Relaxed structures: Ag2AlTe3

In Ag2AlTe3, one Te atom in 18 (site 3 of 3) was replaced by Cl, Sb or Bi. All runs used one cell of 36 atoms, in which the atoms and the lattice relaxed.

Cl substituting for Te (site 3 of 3) in Ag2AlTe3 (Cc), 1 in 18, relaxed in r2SCAN:
36
Lattice="1.3765 -6.7785 7.1673 1.3735 6.7158 7.1087 -10.2188 -0.0288 7.0792" pbc="T T T"
Te 0.03 1.126 2.754
Ag -1.287 -1.167 3.398
Te -5.188 1.027 6.09
Te -1.24 3.451 6.249
Cl -0.84 -1.117 6.377
Al -6.483 -1.101 7.006
Al 1.251 -1.119 7.012
Ag -2.798 -3.826 7.187
Ag -2.699 1.369 7.171
Ag 1.371 3.294 7.17
Te -6.382 -1.053 9.661
Te 1.371 -1.086 9.663
Te -2.544 5.659 9.682
Te -2.432 1.048 9.843
Te -6.444 3.24 9.807
Te -2.551 -3.521 9.872
Te 1.301 3.203 9.904
Al -3.835 -5.68 10.596
Ag -7.629 -3.356 10.602
Al 0.057 1.014 10.595
Al -7.699 1.076 10.571
Ag -3.792 3.314 10.563
Ag 0.074 -3.35 10.664
Ag -3.785 -1.2 10.671
Te -7.623 0.967 13.228
Te -7.694 -3.303 13.346
Te 0.168 0.932 13.259
Te -3.87 3.468 13.31
Te -7.592 5.556 13.34
Te -3.666 -1.205 13.411
Ag -5.076 -3.438 14.223
Al -1.163 -1.182 14.176
Ag -4.957 1.097 14.166
Ag -8.807 -5.63 14.277
Te -4.942 1.075 16.908
Ag -6.219 -1.184 17.778

Cl substituting for Te (site 3 of 3) in Ag2AlTe3 (Cc), 1 in 18, relaxed in PBEsol:
36
Lattice="1.3109 -6.6777 7.0927 1.3291 6.6232 7.0375 -10.1571 -0.0426 7.0736" pbc="T T T"
Te -0.011 1.126 2.711
Ag -1.264 -1.126 3.473
Te -5.147 1.011 6.088
Te -1.244 3.355 6.179
Cl -0.908 -1.072 6.282
Al 1.199 -1.097 6.92
Al -6.468 -1.105 6.981
Ag -2.658 1.282 7.094
Ag 1.321 3.246 7.094
Ag -2.862 -3.849 7.176
Te -6.362 -1.066 9.633
Te 1.305 -1.078 9.57
Te -2.518 5.56 9.645
Te -6.413 3.233 9.732
Te -2.581 -3.436 9.801
Te -2.5 1.043 9.751
Te 1.244 3.202 9.789
Al -3.863 -5.597 10.523
Ag -7.623 -3.309 10.546
Al -0.011 1.023 10.491
Al -7.674 1.077 10.505
Ag -3.803 3.291 10.48
Ag 0.012 -3.281 10.559
Ag -3.809 -1.165 10.614
Te 0.099 0.931 13.151
Te -7.601 0.974 13.161
Te -3.913 3.372 13.187
Te -7.684 -3.298 13.253
Te -3.732 -1.205 13.315
Te -7.622 5.464 13.252
Ag -5.106 -3.414 14.111
Al -1.226 -1.186 14.065
Ag -4.994 1.06 14.076
Ag -8.821 -5.56 14.192
Te -5.017 1.061 16.778
Ag -6.279 -1.158 17.653

Sb substituting for Te (site 3 of 3) in Ag2AlTe3 (Cc), 1 in 18, relaxed in r2SCAN (doubtful: the cells may differ in a second way, such as a distortion that only some of them made, so their differences needn't come from the stated change):
36
Lattice="1.7401 -7.4737 7.5862 1.6381 6.0012 6.2283 -10.0211 -0.6439 6.3709" pbc="T T T"
Te 0.379 0.417 2.19
Ag -1.333 -1.217 3.787
Te -0.766 2.74 5.341
Te -5.168 0.454 5.696
Ag -2.384 0.56 5.765
Al -6.184 -1.88 6.458
Sb -1.033 -1.787 6.495
Al 1.645 -1.862 6.93
Ag 1.504 2.685 6.976
Ag 1.312 -5.708 7.429
Ag -2.633 -3.777 7.593
Te -2.1 4.752 8.524
Te -1.767 -0.032 8.808
Te -5.984 -2.063 9.065
Ag -3.249 2.34 9.247
Te -6.074 2.306 9.432
Te 1.82 -2.017 9.55
Te 1.668 2.342 9.723
Ag -7.192 -4.49 9.888
Al -7.318 0.03 9.859
Ag 0.816 -4.566 10.149
Ag -3.423 -1.81 10.082
Al 0.467 0.1 10.246
Te -2.143 -4.477 10.277
Al -3.526 -6.748 10.658
Te -3.107 2.06 12.034
Te -7.168 4.266 12.187
Te -7.19 -0.275 12.467
Te -6.983 -4.592 12.675
Te -3.01 -2.897 12.694
Ag -4.352 -0.323 12.681
Te 0.35 -0.197 12.882
Al -0.439 -2.643 13.49
Ag -4.797 -4.699 14.345
Te -4.094 -0.802 15.513
Ag -5.582 -2.719 16.811

Sb substituting for Te (site 3 of 3) in Ag2AlTe3 (Cc), 1 in 18, relaxed in PBEsol (doubtful: the cells may differ in a second way, such as a distortion that only some of them made, so their differences needn't come from the stated change):
36
Lattice="1.7141 -7.4212 7.5094 1.6413 5.8885 6.0894 -9.8677 -0.6984 6.2474" pbc="T T T"
Te 0.341 0.405 2.152
Ag -1.348 -1.149 3.689
Te -0.749 2.64 5.231
Te -5.053 0.448 5.662
Ag -2.303 0.496 5.819
Al -6.091 -1.902 6.324
Sb -1.025 -1.931 6.284
Al 1.628 -1.939 6.755
Ag 1.474 2.695 6.85
Ag 1.404 -5.772 7.295
Ag -2.587 -3.819 7.556
Te -2.062 4.629 8.373
Te -1.795 -0.159 8.662
Te -5.893 -2.108 8.927
Ag -3.106 2.228 9.061
Te -5.895 2.22 9.311
Te 1.795 -2.093 9.376
Te 1.663 2.295 9.566
Ag -7.095 -4.454 9.718
Al -7.236 -0.017 9.703
Ag -3.357 -1.988 9.936
Ag 0.802 -4.572 9.986
Al 0.449 0.038 10.054
Te -2.051 -4.477 10.178
Al -3.485 -6.684 10.55
Te -2.975 1.934 11.813
Te -7.044 4.093 11.808
Te -7.099 -0.334 12.302
Te -6.776 -4.701 12.441
Ag -4.331 -0.343 12.389
Te -3.035 -2.829 12.629
Te 0.429 -0.243 12.688
Al -0.428 -2.666 13.27
Ag -4.659 -4.689 14.171
Te -4.038 -0.87 15.212
Ag -5.471 -2.851 16.393
